Relaxed surfaces of ZrY3N4 (C2/m)

Miller indices refer to the conventional cell with roughly a = 11.3 Å, b = 3.4 Å, c = 5.9 Å, beta = 100.0°. A slab's termination, or an adsorbate's site, needn't be the most stable one. Unless it was free, the lattice is the bulk crystal's, which may come from another functional.

A (31-1) slab (20 N, 15 Y and 5 Zr atoms), relaxed in r2SCAN:
40
Lattice="6.7942 0 0 -3.39 6.783 0 0 0 25.0607" pbc="T T F"
Y 1.703 1.735 7.777
Y 5.105 1.659 7.757
N 0.101 3.47 7.771
N 3.316 3.469 7.776
Y -1.692 5.096 7.753
N 0.101 6.719 7.753
Zr 1.713 5.089 7.937
N 3.341 6.731 7.87
N 1.75 5.126 10.032
N 1.64 1.642 10.138
N 5.154 1.653 10.07
N -1.759 5.144 10.09
Zr 0.032 0.023 10.152
Y 3.378 0.01 10.153
Y -0.012 3.381 10.154
Y 3.402 3.373 10.167
N 0.041 0.04 12.448
N 3.322 0.045 12.533
Zr 1.69 1.691 12.53
Y 5.087 1.691 12.53
N 0.058 3.337 12.528
Y -1.715 5.081 12.532
Y 1.705 5.084 12.528
N 3.339 3.342 12.613
Y 3.392 0.001 14.906
Y 6.772 0.009 14.894
N 1.74 1.74 14.922
Y 0.002 3.372 14.908
Zr 3.348 3.359 14.908
N 5.02 1.729 14.991
N -1.76 5.039 15.029
N 1.749 5.021 14.971
Zr -1.723 5.076 17.124
N 3.444 3.434 17.191
Y 1.677 1.647 17.283
Y 5.069 1.723 17.304
N -0.111 3.446 17.307
Y 1.682 5.069 17.308
N -3.326 6.697 17.285
N -0.111 6.695 17.29

A (31-1) slab with N2Y3Zr beyond the crystal's formula (18 N, 15 Y and 5 Zr atoms), relaxed in r2SCAN:
38
Lattice="6.7942 0 0 -3.39 6.783 0 0 0 25.0607" pbc="T T F"
Y 5.151 1.726 7.758
Y 1.626 1.771 7.774
N 0.079 3.453 7.768
N 3.323 3.494 7.78
Y -1.742 5.071 7.756
Zr 1.817 5.01 7.94
N 3.323 6.724 7.867
N 1.763 5.123 10.03
Zr 0.025 0.028 10.148
N 1.633 1.644 10.144
N 5.153 1.651 10.061
N -1.757 5.143 10.087
Y 3.372 0.012 10.197
Y 3.404 3.349 10.187
Y -0.01 3.398 10.167
N 0.041 0.045 12.441
N 3.328 0.034 12.511
Zr 1.69 1.691 12.53
Y 5.087 1.691 12.53
N 0.052 3.348 12.549
Y -1.723 5.08 12.532
Y 1.713 5.085 12.528
N 3.339 3.337 12.62
Y 6.77 0.033 14.874
N 1.747 1.738 14.917
Y 0.008 3.37 14.864
Zr 3.355 3.354 14.913
Y 0 6.767 14.894
N 5.021 1.731 14.999
N -1.773 5.042 15.031
N 1.747 5.022 14.974
Zr -1.827 5.155 17.121
N 3.461 3.441 17.194
Y 1.754 1.611 17.287
Y 5.023 1.656 17.303
Y 1.732 5.094 17.304
N -3.333 6.671 17.28
N -0.089 6.712 17.293

A (31-1) slab with N2Y3Zr beyond the crystal's formula (38 N, 30 Y and 10 Zr atoms), relaxed in r2SCAN:
78
Lattice="7.583 0 0 -1.5082 12.1548 0 0 0 25.0607" pbc="T T F"
Y 2.277 0.657 7.737
Y 0.759 5.419 7.732
N 4.68 1.566 7.774
Y 3.904 3.849 7.755
N 6.111 4.405 7.761
Y 5.272 6.878 7.77
N 0.111 7.62 7.776
N 4.46 9.067 7.76
Y -0.726 9.847 7.791
N 1.537 10.565 7.768
Y 3.817 11.349 7.767
N 7.57 0.093 7.858
Zr 6.685 2.197 7.921
N 3.02 6.166 7.861
Zr 2.296 8.352 7.952
N 6.835 2.205 10.025
N 2.297 8.302 10.038
N 2.202 0.726 10.056
N 3.775 3.884 10.132
N 0.847 5.352 10.077
N 5.258 6.807 10.073
N -0.77 9.951 10.143
N 3.874 11.428 10.093
Y 4.509 1.534 10.179
Y 1.537 3.054 10.195
Y 6.082 4.568 10.154
Zr 3.049 6.031 10.156
Y -0.012 7.609 10.18
Y 4.577 9.13 10.167
Y 1.523 10.648 10.167
Zr -1.499 12.128 10.152
N 3.059 6.028 12.446
N -1.494 12.097 12.442
Y 2.274 0.775 12.533
Y 6.816 2.275 12.525
N 1.579 3.085 12.515
Zr 3.794 3.81 12.53
N 6.01 4.535 12.546
Y 0.773 5.344 12.536
Y 5.315 6.845 12.528
Y 2.282 8.35 12.53
N 4.631 9.164 12.532
Zr -0.751 9.887 12.53
N 1.45 10.61 12.529
Y 3.799 11.424 12.531
N 4.53 1.591 12.614
N -0.008 7.677 12.619
Y 0.018 0.01 14.881
Zr 4.54 1.588 14.905
Y 1.507 3.051 14.906
N 3.814 3.735 14.928
Y 6.052 4.566 14.866
Y 3.08 6.085 14.881
Zr -0.003 7.647 14.909
Y 4.558 9.126 14.894
N -0.732 9.824 14.917
Y 1.504 10.644 14.894
N 2.331 0.813 14.987
N 6.742 2.268 14.983
N 0.754 5.415 15.036
N 5.387 6.894 15.005
N 2.207 8.346 14.968
N 3.784 11.472 15.023
Zr 0.904 5.422 17.14
Zr 3.784 11.422 17.109
N 4.569 1.453 17.2
N 0.019 7.526 17.203
N 7.478 0 17.284
Y 2.317 0.742 17.29
Y 6.83 2.2 17.329
N 1.478 3.215 17.3
Y 3.685 3.771 17.306
N 2.909 6.053 17.287
Y 5.312 6.962 17.324
Y 2.264 8.425 17.293
N 4.544 9.209 17.292
Y -0.776 9.927 17.269
N 1.62 10.707 17.301

A (31-1) slab with N2Y6Zr2 beyond the crystal's formula (34 N, 30 Y and 10 Zr atoms), relaxed in r2SCAN:
74
Lattice="7.583 0 0 -1.5082 12.1548 0 0 0 25.0607" pbc="T T F"
Y 3.959 3.739 7.727
Y 0.716 5.336 7.729
Y 5.372 6.8 7.73
Y 2.276 0.697 7.772
N 4.683 1.55 7.788
N 6.137 4.468 7.759
N 0.094 7.625 7.761
Y -0.708 9.936 7.795
N 1.529 10.525 7.771
Y 3.816 11.473 7.772
N 7.564 0.092 7.875
Zr 2.085 8.436 7.899
Zr 6.753 2.192 7.968
N 6.845 2.206 10.049
N 5.238 6.802 10.043
N 2.284 8.3 9.998
N 2.213 0.73 10.071
N 3.782 3.877 10.136
N 0.86 5.35 10.066
N 3.875 11.427 10.092
Y 4.52 1.541 10.201
Y 1.553 3.062 10.193
Y 6.077 4.571 10.157
Zr 3.058 6.032 10.227
Y -0.028 7.609 10.17
Y 4.565 9.115 10.184
N -0.775 9.966 10.156
Y 1.527 10.653 10.185
Zr -1.493 12.117 10.173
N 3.055 6.03 12.423
Y 2.269 0.771 12.538
Y 6.83 2.274 12.53
N 1.582 3.087 12.514
Zr 3.794 3.81 12.53
N 6.007 4.532 12.546
Y 0.758 5.345 12.53
Y 5.32 6.848 12.523
Y 2.272 8.357 12.522
N 4.618 9.158 12.506
Zr -0.751 9.887 12.53
Y 3.809 11.417 12.539
N -1.49 12.098 12.454
N 4.534 1.589 12.638
N -0.013 7.676 12.607
N 1.463 10.617 12.555
Zr 4.531 1.587 14.834
Y 0.034 0.01 14.89
Y 1.512 3.049 14.904
N 3.807 3.743 14.924
Y 6.036 4.557 14.868
Y 3.069 6.079 14.86
Zr -0.009 7.657 14.888
Y 4.554 9.121 14.876
N -0.727 9.809 14.905
Y 1.516 10.659 14.877
N 2.351 0.817 15.017
N 6.729 2.269 14.994
N 0.744 5.413 15.012
N 5.376 6.889 14.99
N 2.206 8.347 14.969
N 3.797 11.475 15.063
Zr 0.836 5.427 17.093
N 0.025 7.527 17.186
Zr 3.995 11.338 17.162
Y 2.217 0.82 17.33
Y 6.873 2.284 17.332
N 1.452 3.152 17.302
Y 3.63 3.88 17.334
N 2.906 6.07 17.272
Y 5.313 6.922 17.289
Y 2.265 8.301 17.289
N 4.552 9.25 17.29
Y -0.794 9.838 17.266
N 5.987 12.149 17.299
